Relaxed surfaces of HfC4Nb2Ti2As (P63/mmc)

Miller indices refer to the conventional cell with roughly a = 3.2 Å, c = 27.3 Å. A slab's termination, or an adsorbate's site, needn't be the most stable one. Unless it was free, the lattice is the bulk crystal's, which may come from another functional.

A (0001) slab with As beyond the crystal's formula (3 As, 8 C, 2 Hf, 4 Nb and 4 Ti atoms), relaxed in PBEsol:
21
Lattice="3.1816 0 0 -1.5908 2.7553 0 0 0 42.3156" pbc="T T F"
As 1.591 0.918 7.281
Ti 0 1.837 9.31
C 0 0 10.393
Nb 1.591 0.918 11.696
C 0 1.837 12.976
Hf 0 0 14.338
C 1.591 0.918 15.667
Nb 0 1.837 16.959
C 0 0 18.251
Ti 1.591 0.918 19.33
As 0 1.837 21.158
Ti 1.591 0.918 22.985
C 0 0 24.064
Nb 0 1.837 25.356
C 1.591 0.918 26.648
Hf 0 0 27.977
C 0 1.837 29.34
Nb 1.591 0.918 30.619
C 0 0 31.923
Ti 0 1.837 33.006
As 1.591 0.918 35.035

A (0001) slab (4 As, 16 C, 4 Hf, 8 Nb and 8 Ti atoms), relaxed in PBEsol:
40
Lattice="3.1816 0 0 0 5.5106 0 0 0 42.3156" pbc="T T F"
As 1.591 4.701 7.446
Ti 1.591 0.869 9.34
Ti 0 3.697 9.316
C 1.591 2.755 10.362
C 0 5.501 10.389
Nb 0 1.842 11.686
Nb 1.591 4.577 11.704
C 1.591 0.915 12.97
C 0 3.666 12.984
Hf 1.591 2.751 14.319
Hf 0 5.505 14.32
C 0 1.832 15.667
C 1.591 4.589 15.668
Nb 1.591 0.914 16.955
Nb 0 3.669 16.957
C 1.591 2.75 18.244
C 0 5.505 18.245
Ti 0 1.832 19.331
Ti 1.591 4.587 19.332
As 1.591 0.913 21.158
As 0 3.669 21.158
Ti 0 1.832 22.984
Ti 1.591 4.587 22.985
C 1.591 2.75 24.07
C 0 5.506 24.071
Nb 1.591 0.913 25.358
Nb 0 3.669 25.36
C 0 1.834 26.647
C 1.591 4.587 26.648
Hf 1.591 2.75 27.996
Hf 0 5.507 27.996
C 1.591 0.911 29.332
C 0 3.67 29.345
Nb 0 1.822 30.611
Nb 1.591 4.598 30.63
C 1.591 2.745 31.926
C 0 0 31.954
Ti 1.591 0.942 32.999
Ti 0 3.624 32.975
As 0 1.945 34.87

A (0001) slab with Hf beyond the crystal's formula (2 As, 8 C, 3 Hf, 4 Nb and 4 Ti atoms), relaxed in PBEsol:
21
Lattice="3.1816 0 0 -1.5908 2.7553 0 0 0 42.3156" pbc="T T F"
Hf 0 0 7.664
C 1.591 0.918 8.844
Nb 0 1.837 10.158
C 0 0 11.456
Ti 1.591 0.918 12.508
As 0 1.837 14.326
Ti 1.591 0.918 16.149
C 0 0 17.233
Nb 0 1.837 18.523
C 1.591 0.918 19.814
Hf 0 0 21.158
C 0 1.837 22.502
Nb 1.591 0.918 23.792
C 0 0 25.083
Ti 0 1.837 26.166
As 1.591 0.918 27.989
Ti 0 1.837 29.808
C 0 0 30.859
Nb 1.591 0.918 32.157
C 0 1.837 33.472
Hf 0 0 34.651
